Relaxed structures from a DFT study of interstitial H in amorphous In-Ga-Zn oxide (In:Ga:Zn = 1:2:1)

They can include metastable forms and reference structures, such as a clean host or a free molecule. Learned potentials proposed many of the starting structures, and made any amorphous part.

A periodic cell (Ga36HIn18O99Zn18, charge +1), relaxed in r2SCAN:
172
Lattice="13.0226 0 0 0 13.0226 0 0 0 13.0226" pbc="T T T"
O 11.016 12.93 0.125
Zn 7.047 1.584 0.275
O 0.906 12.154 0.271
O 2.211 6.625 0.421
O 6.417 9.199 0.419
Ga 5.957 7.416 0.508
Zn 9.002 6.859 0.695
O 4.055 11.17 0.811
O 10.917 2.894 0.908
O 7.284 3.595 0.958
Ga 10.867 9.161 0.995
O 6.02 0.009 1.059
Zn 2.21 11.077 1.269
O 1.456 9.328 1.412
O 8.654 1.241 1.461
O 11.937 7.659 1.494
O 9.911 5.376 1.624
In 12.337 12.176 1.619
O 4.517 2.454 1.716
O 9.254 8.536 1.683
In 5.918 10.848 1.809
In 1.65 5.52 2.046
In 9.117 3.238 2.086
In 5.476 4.453 2.058
O 5.593 6.636 2.139
O 11.622 10.367 2.107
O 8.059 11.356 2.162
Zn 12.438 2.914 2.347
Ga 11.478 6.088 2.321
O 12.798 4.822 2.521
Zn 5.062 0.692 2.659
O 1.351 2.283 2.665
Zn 0.217 8.595 2.681
Ga 8.271 0.067 2.779
O 3.29 4.594 2.79
Ga 8.472 9.674 2.907
O 12.251 0.845 2.954
Ga 3.107 2.771 2.961
O 6.71 9.238 3.148
O 1.043 11.881 3.097
O 1.223 6.987 3.454
Ga 1.085 0.708 3.616
O 10.709 3.052 3.613
Ga 5.644 7.833 3.605
O 5.191 11.784 3.63
O 6.863 0.866 3.754
O 3.493 1.165 3.834
O 8.127 3.986 3.822
O 4.082 8.79 3.783
O 9.657 0.042 4.035
O 5.331 3.731 4.025
Ga 10.96 1.325 4.239
O 11.17 6.421 4.192
O 9.504 9.733 4.408
Zn 3.816 10.668 4.441
O 12.598 9.059 4.473
Ga 0.322 10.754 4.503
In 9.757 4.862 4.748
Zn 10.802 8.378 4.677
In 2.557 7.878 4.823
Zn 0.108 5.943 4.856
In 6.883 2.723 5
O 5.95 6.68 4.989
Ga 6.19 12.559 5.027
O 1.978 10.098 5.08
Ga 4.958 5.119 5.191
O 1.215 0.762 5.447
In 9.822 11.517 5.424
O 0.661 4.176 5.473
O 12.101 11.693 5.489
O 3.305 5.659 5.676
O 7.61 11.671 5.749
In 3.326 0.807 5.917
O 11.581 1.325 5.949
O 8.932 6.32 6.109
O 1.114 7.123 6.141
O 3.925 11.841 6.093
O 5.726 0.982 6.171
Zn 12.295 3.128 6.266
Ga 2.256 4.263 6.342
O 10.492 3.909 6.369
O 8.156 2.135 6.533
Ga 12.833 0.026 6.616
O 3.352 2.792 6.62
O 6.054 4.398 6.55
Zn 7.085 6.161 6.572
O 3.593 8.551 6.688
Zn 12.721 8.25 6.843
O 10.776 8.623 6.842
In 2.527 10.543 7.126
Ga 10.184 6.818 7.34
O 11.916 6.332 7.362
Ga 9.546 2.929 7.535
Zn 7.192 10.944 7.497
O 10.149 11.545 7.508
O 1.267 12.231 7.546
Ga 7.08 1.03 7.59
Zn 4.947 3.24 7.707
In 2.29 7.175 7.883
Ga 5.001 8.493 7.869
O 6.444 7.363 8.02
O 1.058 9.108 8.004
O 2.006 4.998 8.081
O 8.35 9.5 8.079
Ga 10.149 9.819 8.146
O 5.46 10.256 8.141
O 12.341 3.238 8.192
O 12.149 0.297 8.47
O 7.394 12.55 8.546
O 9.422 1.473 8.701
O 6.201 2.107 8.769
In 12.833 5.135 8.802
Ga 10.354 12.929 8.77
O 9.223 4.063 8.976
O 9.221 6.888 8.995
Ga 7.787 8.066 9.028
O 3.862 7.803 9.162
O 2.847 11.013 9.241
Ga 1.26 12.131 9.38
O 4.103 3.373 9.543
O 0.954 6.902 9.63
Ga 4.626 11.003 9.634
In 12.715 1.962 9.727
Ga 2.591 4.301 9.762
O 10.873 9.332 9.77
Ga 9.698 5.434 10.094
In 0.836 9.031 10.098
O 0.92 3.709 10.314
O 11.484 5.802 10.26
H 1.671 6.509 10.259
O 1.207 0.619 10.439
Ga 5.59 2.698 10.391
O 0.263 10.97 10.382
O 10.114 12.148 10.406
Zn 7.057 12.794 10.397
In 8.929 2.627 10.525
O 5.101 12.498 10.545
O 6.992 3.777 10.84
O 2.882 5.795 10.755
O 7.974 8.651 10.802
O 5.208 9.63 10.799
Ga 4.008 8.196 10.937
Zn 11.529 11 10.933
O 11.006 2.176 10.998
Ga 9.804 8.805 11.185
O 2.439 8.925 11.492
O 8.084 1.022 11.608
O 9.237 4.578 11.695
Ga 6.782 9.753 11.741
Ga 12.011 6.711 11.802
O 7.443 11.425 11.829
O 12.966 8.253 11.921
O 5.33 1.893 12.03
O 10.257 7.336 12.18
Ga 1.327 0.604 12.313
Zn 0.726 3.855 12.269
O 4.657 7.159 12.272
In 9.231 12.294 12.342
Ga 7.033 4.643 12.432
O 10.344 10.13 12.426
Ga 3.498 5.614 12.465
In 4.615 12.745 12.541
Ga 11.402 1.64 12.698
O 0.194 1.989 12.735
O 3.013 1.027 12.808
O 12.499 5.251 12.787
O 2.552 3.961 12.93
Zn 10.72 4.522 12.897
O 5.054 4.585 12.946
O 7.355 6.399 12.885
Ga 3.904 2.693 12.997
Ga 1.532 8.278 12.975

A periodic cell (Ga36HIn18O99Zn18, charge +1), relaxed in HSE06:
172
Lattice="13.0226 0 0 0 13.0226 0 0 0 13.0226" pbc="T T T"
O 10.995 12.943 0.128
Zn 7.067 1.584 0.276
O 0.903 12.164 0.271
O 2.228 6.601 0.433
O 6.394 9.209 0.415
Ga 5.955 7.42 0.514
Zn 9.01 6.858 0.705
O 4.067 11.188 0.832
O 10.914 2.895 0.908
O 7.287 3.607 0.973
Ga 10.844 9.159 0.977
O 6.027 0.013 1.056
Zn 2.207 11.063 1.238
O 1.48 9.308 1.387
O 8.653 1.27 1.488
O 11.911 7.658 1.486
O 9.923 5.377 1.631
In 12.329 12.174 1.597
O 4.502 2.451 1.701
O 9.234 8.555 1.674
In 5.916 10.852 1.827
In 5.454 4.453 2.047
In 9.123 3.251 2.096
In 1.673 5.555 2.087
O 5.566 6.642 2.138
O 11.625 10.369 2.053
O 8.034 11.361 2.209
Ga 11.488 6.087 2.328
Zn 12.438 2.928 2.351
O 12.823 4.838 2.495
Zn 0.199 8.615 2.635
Zn 5.085 0.706 2.664
O 1.339 2.249 2.683
Ga 8.282 0.076 2.78
O 3.278 4.563 2.778
O 12.23 0.825 2.938
Ga 3.089 2.744 2.94
Ga 8.458 9.672 2.919
O 6.697 9.226 3.14
O 1.015 11.873 3.094
O 1.224 7.011 3.466
Ga 1.031 0.685 3.623
O 10.73 3.056 3.61
Ga 5.62 7.835 3.605
O 5.211 11.792 3.65
O 6.882 0.888 3.758
O 3.543 1.193 3.847
O 8.17 3.975 3.846
O 4.072 8.801 3.814
O 9.651 0.052 4.05
O 5.37 3.768 4.008
Ga 10.959 1.328 4.229
O 11.177 6.41 4.195
O 12.599 9.079 4.416
O 9.508 9.736 4.405
Zn 3.839 10.678 4.484
Ga 0.311 10.761 4.503
Zn 10.826 8.393 4.688
In 9.777 4.863 4.763
In 2.508 7.949 4.832
Zn 0.124 5.953 4.869
In 6.889 2.746 4.996
O 5.936 6.688 4.987
Ga 6.235 12.578 5.01
O 1.962 10.113 5.095
Ga 4.951 5.127 5.189
O 1.23 0.718 5.44
In 9.818 11.518 5.414
O 0.659 4.183 5.489
O 12.088 11.69 5.49
O 3.297 5.636 5.681
O 7.621 11.665 5.747
In 3.334 0.807 5.899
O 11.615 1.329 5.919
O 8.935 6.304 6.117
O 3.877 11.844 6.12
O 5.723 0.963 6.162
O 1.107 7.144 6.152
Zn 12.284 3.133 6.283
O 10.471 3.885 6.377
Ga 2.254 4.25 6.353
O 6.041 4.399 6.544
Ga 12.83 0.019 6.612
O 8.115 2.149 6.551
O 3.331 2.769 6.641
Zn 7.076 6.172 6.56
O 3.579 8.561 6.696
O 10.775 8.614 6.85
Zn 12.711 8.207 6.951
In 2.502 10.55 7.137
O 11.901 6.327 7.392
Ga 10.171 6.817 7.35
Ga 9.502 2.936 7.542
Zn 7.188 10.954 7.502
O 10.138 11.544 7.494
Ga 7.038 1.035 7.591
O 1.225 12.199 7.566
Zn 4.927 3.253 7.714
In 2.308 7.162 7.87
Ga 4.996 8.503 7.863
O 6.44 7.378 8.011
O 1.074 9.097 8.031
O 2.014 5.003 8.085
O 8.339 9.498 8.078
Ga 10.129 9.823 8.133
O 5.453 10.258 8.144
O 12.375 3.255 8.201
O 12.136 0.326 8.447
O 7.382 12.565 8.543
O 9.424 1.483 8.706
Ga 10.353 12.94 8.744
O 6.163 2.1 8.774
In 12.842 5.138 8.818
O 9.214 4.06 8.989
O 9.206 6.881 8.996
Ga 7.78 8.065 9.026
O 3.871 7.787 9.149
O 2.848 11.022 9.243
Ga 1.258 12.121 9.39
O 4.117 3.42 9.56
O 0.971 6.899 9.615
Ga 4.621 10.987 9.643
In 12.709 1.965 9.717
Ga 2.59 4.317 9.772
O 10.839 9.325 9.753
Ga 9.702 5.432 10.094
In 0.892 9.025 10.111
O 11.482 5.819 10.249
H 1.679 6.511 10.244
O 0.927 3.708 10.31
O 1.177 0.612 10.438
Ga 5.595 2.723 10.395
O 0.277 10.944 10.383
O 10.151 12.148 10.374
Zn 7.047 12.793 10.399
In 8.947 2.631 10.536
O 5.104 12.46 10.577
O 2.884 5.812 10.76
O 7.964 8.64 10.8
O 5.219 9.605 10.785
O 7.008 3.771 10.862
Ga 4.031 8.162 10.924
Zn 11.532 10.955 10.894
O 11.017 2.171 11
Ga 9.788 8.796 11.175
O 2.474 8.905 11.494
O 8.105 1.019 11.602
O 9.253 4.579 11.689
Ga 6.78 9.752 11.741
Ga 12.011 6.713 11.797
O 7.481 11.407 11.805
O 13.004 8.226 11.905
O 5.334 1.894 12.019
O 10.265 7.347 12.182
Ga 1.323 0.608 12.309
Zn 0.734 3.855 12.265
O 4.669 7.144 12.271
In 9.261 12.289 12.273
Ga 7.028 4.647 12.449
O 10.342 10.121 12.4
Ga 3.508 5.601 12.462
In 4.622 12.744 12.555
Ga 11.405 1.645 12.703
O 0.194 1.987 12.74
O 3.018 1.01 12.777
O 12.497 5.249 12.762
O 2.579 3.939 12.873
Zn 10.724 4.525 12.906
O 7.356 6.398 12.907
Ga 3.907 2.671 12.98
O 5.067 4.591 12.953
Ga 1.558 8.247 12.964

A periodic cell (Ga36HIn18O99Zn18, charge -1), relaxed in r2SCAN:
172
Lattice="13.0226 0 0 0 13.0226 0 0 0 13.0226" pbc="T T T"
O 11.026 12.963 0.1
O 2.484 4.073 0.158
O 0.896 12.175 0.223
Zn 7.096 1.529 0.303
O 6.502 9.181 0.426
O 2.14 6.681 0.48
Ga 6.006 7.399 0.518
Zn 9.018 6.872 0.649
O 10.893 2.901 0.842
O 4.047 11.138 0.809
O 7.333 3.615 0.935
Ga 10.907 9.187 1.043
O 6.066 12.945 1.127
Zn 2.2 11.078 1.22
O 1.351 9.377 1.358
O 8.623 1.252 1.558
O 4.501 2.451 1.602
O 9.919 5.394 1.595
O 11.957 7.709 1.568
In 12.339 12.198 1.586
O 9.281 8.529 1.695
In 5.948 10.823 1.789
In 5.503 4.389 2.005
In 9.137 3.249 2.077
In 1.661 5.467 2.071
O 5.708 6.58 2.139
O 11.499 10.475 2.159
O 8.095 11.351 2.213
Zn 12.428 2.91 2.29
Ga 11.495 6.093 2.303
O 12.776 4.804 2.39
O 1.344 2.306 2.583
Zn 5.059 0.69 2.651
Zn 0.348 8.494 2.736
Ga 3.113 2.772 2.83
Ga 8.218 0.06 2.856
O 12.262 0.847 2.938
O 3.333 4.604 2.854
Ga 8.493 9.668 2.921
O 1.063 11.906 3.031
O 6.731 9.218 3.157
Ga 1.139 0.738 3.547
O 1.219 6.917 3.521
O 10.75 3.061 3.572
Ga 5.662 7.806 3.565
O 5.148 11.715 3.566
O 4.054 8.696 3.698
O 6.787 0.799 3.826
O 3.453 1.169 3.765
O 8.152 3.931 3.842
O 5.371 3.677 3.973
O 9.63 0.095 4.109
Ga 10.992 1.345 4.24
O 11.147 6.428 4.164
Zn 3.767 10.592 4.301
Ga 0.359 10.817 4.448
O 12.606 9.104 4.489
O 9.495 9.734 4.456
Zn 10.797 8.371 4.634
In 9.765 4.852 4.755
In 2.659 7.695 4.85
In 6.878 2.672 5.003
O 5.921 6.675 4.969
O 1.998 10.156 5.043
Ga 4.958 5.082 5.098
Ga 5.98 12.447 5.112
Zn 12.951 5.98 5.178
O 1.256 0.767 5.371
O 0.63 4.177 5.489
In 9.75 11.546 5.457
O 12.162 11.667 5.532
O 3.314 5.652 5.621
O 7.513 11.662 5.78
In 3.325 0.867 5.896
O 11.656 1.307 5.929
O 4.075 11.868 5.967
O 5.578 1.008 6.146
O 8.957 6.344 6.064
O 1.099 7.223 6.174
Zn 12.243 3.152 6.32
O 10.344 3.657 6.271
Ga 2.223 4.304 6.359
O 6.094 4.405 6.453
Zn 7.102 6.16 6.511
Ga 12.921 0.042 6.589
O 3.33 2.85 6.627
O 3.633 8.593 6.619
Zn 12.888 8.693 6.557
O 7.934 2.114 6.698
O 10.901 8.603 6.868
O 11.842 5.983 7.055
In 2.662 10.608 7.074
Ga 10.27 6.81 7.276
O 10.168 11.554 7.514
O 1.457 12.386 7.496
Ga 9.417 2.853 7.554
Zn 7.188 10.994 7.572
Ga 6.729 1.078 7.661
Zn 4.859 3.558 7.723
Ga 5.015 8.474 7.82
O 1.095 9.354 7.899
In 2.186 7.251 7.952
O 6.479 7.368 7.967
O 8.392 9.53 8.046
O 1.994 5.057 8.079
Ga 10.2 9.811 8.135
O 12.339 3.283 8.223
O 5.473 10.227 8.176
O 12.265 0.3 8.454
O 7.21 12.639 8.597
O 9.477 1.431 8.733
O 5.697 2.119 8.773
In 12.901 5.205 8.765
Ga 10.48 12.943 8.774
H 4.312 4.589 8.853
O 9.25 6.874 8.904
O 9.103 4.022 8.957
Ga 7.828 8.071 8.967
O 3.849 7.807 9.074
O 2.897 11.044 9.199
Ga 1.317 12.152 9.325
O 0.692 7.06 9.407
In 12.839 2.045 9.73
Ga 4.615 10.845 9.736
Ga 2.802 4.439 9.813
O 10.89 9.332 9.772
Ga 9.662 5.399 10.02
In 0.796 9.019 10.027
O 11.432 5.769 10.16
O 1.031 3.837 10.287
O 0.313 10.986 10.324
O 1.257 0.63 10.411
O 10.204 12.121 10.383
Ga 5.48 2.631 10.508
In 8.961 2.581 10.542
Zn 7.02 12.757 10.487
O 5.105 12.328 10.662
O 3.749 3.143 10.835
O 6.962 3.664 10.828
O 3.073 5.965 10.821
O 8.002 8.624 10.752
O 5.188 9.405 10.79
O 11.054 2.191 10.941
Ga 3.879 7.896 10.902
Zn 11.602 10.966 10.938
Ga 9.817 8.803 11.186
O 2.417 8.889 11.43
O 8.174 0.949 11.63
O 9.211 4.56 11.647
Ga 12.032 6.72 11.643
Ga 6.749 9.675 11.703
O 7.513 11.319 11.785
O 12.902 8.298 11.902
O 5.494 1.722 12.142
O 10.264 7.307 12.129
Zn 0.786 3.941 12.225
Ga 1.35 0.632 12.28
In 9.29 12.214 12.3
Ga 7.059 4.618 12.386
O 10.388 10.12 12.433
O 4.585 7.221 12.457
Ga 11.428 1.661 12.641
Ga 3.473 5.643 12.582
In 4.609 12.769 12.618
O 0.215 2.033 12.652
O 12.474 5.286 12.678
O 3.009 1.053 12.833
Ga 3.871 2.763 12.787
O 7.377 6.394 12.808
O 5.073 4.584 12.93
Zn 10.717 4.558 12.854
Ga 1.486 8.296 12.925

A periodic cell (Ga36HIn18O99Zn18, charge -1), relaxed in HSE06:
172
Lattice="13.0226 0 0 0 13.0226 0 0 0 13.0226" pbc="T T T"
O 2.495 4.065 0.138
O 11.004 12.972 0.107
O 0.884 12.189 0.231
Zn 7.103 1.53 0.301
O 6.472 9.193 0.421
O 2.151 6.668 0.48
Ga 5.998 7.406 0.519
Zn 9.023 6.871 0.657
O 10.883 2.898 0.846
O 4.046 11.165 0.828
O 7.331 3.63 0.949
Ga 10.892 9.187 1.039
O 6.065 12.945 1.125
Zn 2.189 11.069 1.197
O 1.358 9.363 1.339
O 8.608 1.276 1.587
O 4.486 2.449 1.582
O 9.929 5.395 1.601
O 11.936 7.713 1.582
In 12.323 12.193 1.574
O 9.265 8.545 1.688
In 5.94 10.834 1.8
In 5.475 4.388 1.993
In 9.135 3.259 2.087
In 1.677 5.494 2.091
O 5.679 6.586 2.135
O 11.495 10.476 2.136
Zn 12.423 2.925 2.296
Ga 11.5 6.091 2.314
O 8.07 11.358 2.25
O 12.797 4.82 2.367
O 1.327 2.268 2.594
Zn 5.075 0.7 2.655
Zn 0.344 8.499 2.725
Ga 3.089 2.747 2.801
O 3.316 4.573 2.842
Ga 8.218 0.069 2.867
O 12.236 0.826 2.93
Ga 8.48 9.672 2.924
O 1.034 11.897 3.033
O 6.722 9.212 3.142
O 1.243 6.943 3.517
Ga 1.08 0.716 3.556
O 10.761 3.06 3.57
Ga 5.655 7.807 3.561
O 5.158 11.714 3.583
O 4.054 8.695 3.726
O 6.793 0.81 3.84
O 3.496 1.196 3.769
O 8.187 3.918 3.865
O 5.411 3.716 3.957
O 9.622 0.099 4.129
Ga 10.985 1.345 4.236
O 11.147 6.416 4.172
Zn 3.779 10.589 4.335
O 12.609 9.111 4.488
O 9.491 9.738 4.452
Ga 0.357 10.822 4.46
Zn 10.805 8.381 4.64
In 9.776 4.848 4.776
In 2.66 7.699 4.863
In 6.882 2.684 4.997
O 5.93 6.683 4.963
Ga 4.972 5.094 5.096
O 1.992 10.167 5.059
Ga 5.992 12.457 5.111
Zn 12.943 5.977 5.218
O 1.277 0.723 5.366
O 0.635 4.18 5.504
In 9.726 11.542 5.454
O 12.156 11.664 5.539
O 3.319 5.646 5.6
O 7.509 11.657 5.784
In 3.338 0.876 5.866
O 11.696 1.314 5.899
O 4.061 11.879 5.98
O 5.579 1.003 6.147
O 8.966 6.333 6.074
O 1.106 7.229 6.176
Zn 12.244 3.15 6.339
O 10.339 3.639 6.277
Ga 2.232 4.306 6.357
O 6.089 4.411 6.449
Zn 7.102 6.174 6.51
Ga 12.919 0.032 6.59
O 3.323 2.842 6.623
O 3.63 8.597 6.628
Zn 12.901 8.703 6.565
O 7.913 2.128 6.7
O 10.905 8.601 6.875
O 11.839 5.984 7.068
In 2.652 10.621 7.078
Ga 10.271 6.814 7.284
O 10.155 11.552 7.502
O 1.425 12.362 7.514
Ga 9.392 2.859 7.557
Zn 7.182 10.997 7.58
Ga 6.719 1.083 7.663
Zn 4.857 3.545 7.713
Ga 5.012 8.478 7.826
In 2.195 7.251 7.948
O 1.115 9.347 7.91
O 6.48 7.38 7.967
O 2.005 5.064 8.073
O 8.387 9.527 8.051
Ga 10.188 9.813 8.127
O 12.363 3.297 8.234
O 5.47 10.225 8.184
O 12.244 0.328 8.433
O 7.196 12.647 8.597
O 9.465 1.436 8.731
O 5.706 2.127 8.782
In 12.914 5.211 8.768
Ga 10.473 12.951 8.753
H 4.312 4.589 8.852
O 9.245 6.866 8.902
O 9.102 4.017 8.965
Ga 7.829 8.068 8.97
O 3.853 7.794 9.071
O 2.91 11.062 9.195
Ga 1.324 12.14 9.337
O 0.705 7.061 9.388
In 12.829 2.044 9.725
Ga 4.617 10.839 9.743
Ga 2.803 4.439 9.81
O 10.861 9.329 9.765
Ga 9.672 5.395 10.015
In 0.825 9.003 10.029
O 11.436 5.793 10.141
O 1.041 3.828 10.279
O 0.324 10.959 10.316
O 1.22 0.619 10.412
O 10.237 12.122 10.36
Ga 5.492 2.649 10.511
In 8.971 2.587 10.547
Zn 7.014 12.754 10.49
O 5.113 12.298 10.697
O 3.763 3.153 10.83
O 6.974 3.668 10.85
O 3.078 5.96 10.818
O 7.997 8.615 10.754
O 5.195 9.396 10.783
O 11.055 2.181 10.943
Ga 3.89 7.884 10.896
Zn 11.607 10.93 10.911
Ga 9.806 8.799 11.186
O 2.429 8.873 11.427
O 8.188 0.951 11.623
O 9.229 4.561 11.636
Ga 12.025 6.717 11.64
Ga 6.75 9.678 11.702
O 7.551 11.303 11.76
O 12.924 8.274 11.886
O 5.497 1.721 12.133
O 10.269 7.315 12.134
Zn 0.791 3.94 12.218
In 9.314 12.217 12.244
Ga 1.339 0.636 12.279
Ga 7.047 4.624 12.403
O 4.592 7.207 12.446
O 10.394 10.111 12.42
Ga 11.425 1.664 12.646
Ga 3.476 5.633 12.572
In 4.609 12.777 12.629
O 0.207 2.032 12.654
O 12.468 5.279 12.655
O 3.008 1.048 12.795
Ga 3.867 2.756 12.769
O 7.374 6.396 12.828
O 5.078 4.588 12.931
Zn 10.717 4.556 12.865
Ga 1.496 8.277 12.916

A periodic cell (Ga36HIn18O99Zn18, charge -1), relaxed in r2SCAN:
172
Lattice="13.0226 0 0 0 13.0226 0 0 0 13.0226" pbc="T T T"
O 11.057 12.908 0.118
O 0.932 12.137 0.223
Zn 7.08 1.55 0.281
O 2.12 6.52 0.446
O 6.527 9.156 0.435
Ga 5.994 7.387 0.555
O 4.115 11.101 0.708
Zn 9.013 6.853 0.802
O 10.939 2.847 0.904
Ga 10.919 9.048 0.912
O 7.314 3.527 0.967
Zn 2.261 10.97 1.042
O 6.042 13.009 1.055
O 1.507 9.267 1.353
O 8.666 1.177 1.522
O 12.001 7.618 1.567
In 12.373 12.127 1.598
O 4.557 2.421 1.718
O 9.933 5.346 1.683
O 9.328 8.518 1.775
In 5.963 10.826 1.758
In 5.548 4.42 2.044
O 11.722 10.272 2.015
In 9.146 3.179 2.08
In 1.646 5.587 2.211
O 5.657 6.601 2.193
O 8.088 11.351 2.183
Zn 12.458 2.877 2.318
O 12.815 4.767 2.447
Ga 11.525 6.05 2.355
O 1.376 2.273 2.625
Zn 5.066 0.654 2.658
O 3.317 4.577 2.714
Zn 0.26 8.64 2.687
Ga 8.24 0.047 2.867
O 12.261 0.813 2.949
Ga 3.133 2.764 2.93
Ga 8.491 9.676 2.925
O 1.053 11.889 3.067
O 6.729 9.229 3.166
O 5.146 11.726 3.535
Ga 1.122 0.708 3.575
O 10.737 3.034 3.599
O 1.176 7.048 3.555
Ga 5.656 7.829 3.616
O 4.057 8.731 3.742
O 6.798 0.79 3.811
O 3.493 1.164 3.828
O 8.112 3.893 3.811
O 5.327 3.73 4.026
O 9.648 0.062 4.117
O 11.159 6.434 4.195
Ga 11 1.32 4.261
Zn 3.766 10.619 4.318
O 9.522 9.779 4.43
O 12.614 9.161 4.507
Ga 0.377 10.856 4.511
Zn 10.819 8.405 4.573
In 9.735 4.83 4.704
In 2.629 7.766 4.887
In 6.841 2.66 5
O 5.915 6.7 5.027
O 2.008 10.189 5.112
Ga 5.973 12.452 5.112
Ga 4.951 5.117 5.19
Zn 12.928 6.01 5.253
O 1.258 0.741 5.399
O 0.636 4.201 5.5
In 9.748 11.54 5.504
O 3.263 5.657 5.56
O 12.155 11.694 5.575
O 7.503 11.659 5.772
In 3.323 0.856 5.929
O 11.666 1.34 5.949
O 8.923 6.348 5.958
O 4.104 11.88 5.975
O 5.633 1.02 6.166
O 1.087 7.268 6.209
Zn 12.238 3.192 6.322
O 10.363 3.758 6.298
Ga 2.217 4.326 6.383
Ga 12.909 0.058 6.632
O 8.042 2.113 6.601
O 3.308 2.847 6.629
O 6.015 4.424 6.574
Zn 7.113 6.162 6.556
Zn 12.88 8.748 6.567
O 3.615 8.608 6.653
O 10.909 8.669 6.798
O 11.852 6.035 7.055
Ga 10.263 6.859 7.13
In 2.676 10.612 7.127
Zn 7.176 10.935 7.55
O 10.17 11.54 7.548
O 1.447 12.389 7.544
Ga 6.927 1.022 7.612
Ga 9.43 2.93 7.57
Zn 4.861 3.331 7.756
Ga 5.009 8.451 7.838
In 2.119 7.291 8.011
O 6.474 7.36 7.994
O 1.075 9.35 7.973
O 8.376 9.511 8.046
O 2.037 5.111 8.087
Ga 10.181 9.774 8.147
O 12.335 3.314 8.234
O 5.443 10.221 8.162
O 12.225 0.308 8.481
O 7.351 12.57 8.559
O 9.462 1.469 8.722
O 9.379 7.018 8.718
O 6.014 2.076 8.771
Ga 10.422 12.948 8.786
In 12.662 5.255 8.86
O 9.154 4.055 9.005
Ga 7.863 8.017 8.988
O 3.832 7.805 9.09
O 2.902 11.061 9.236
Ga 1.323 12.149 9.375
O 0.611 7.017 9.468
O 4.056 3.522 9.598
In 12.803 2.032 9.726
Ga 4.631 10.846 9.73
Ga 2.571 4.551 9.815
O 10.926 9.373 9.795
Ga 9.318 5.559 10.073
In 0.675 9.005 10.085
O 0.916 3.863 10.329
O 11.181 5.802 10.298
O 1.263 0.653 10.44
Ga 5.527 2.751 10.4
O 0.298 11.005 10.382
O 10.132 12.177 10.419
Zn 7.075 12.757 10.429
H 7.936 6.225 10.479
In 8.992 2.597 10.557
O 5.139 12.372 10.573
O 8.026 8.73 10.736
O 3.092 5.974 10.823
O 5.173 9.425 10.819
O 7.003 3.686 10.856
Ga 3.879 7.903 10.918
O 11.076 2.138 10.981
Zn 11.573 11.084 10.967
Ga 9.812 8.886 11.199
O 2.372 8.835 11.426
O 8.123 0.975 11.642
Ga 11.933 6.71 11.726
Ga 6.749 9.694 11.718
O 9.188 4.395 11.838
O 7.438 11.37 11.852
O 5.326 1.84 11.998
O 12.88 8.258 11.967
Ga 1.37 0.626 12.316
Zn 0.731 3.908 12.293
Ga 7.264 4.591 12.414
O 10.295 7.524 12.361
O 10.345 10.209 12.437
In 9.238 12.246 12.378
O 4.586 7.206 12.471
In 4.643 12.746 12.527
Ga 3.526 5.577 12.566
Ga 11.447 1.615 12.684
O 0.231 2.003 12.738
O 12.455 5.271 12.725
O 2.592 3.901 12.796
O 3.04 1.001 12.878
Zn 10.732 4.5 12.91
Ga 1.499 8.175 12.926
Ga 3.958 2.689 12.991
O 5.082 4.538 12.977
O 7.391 6.341 12.996
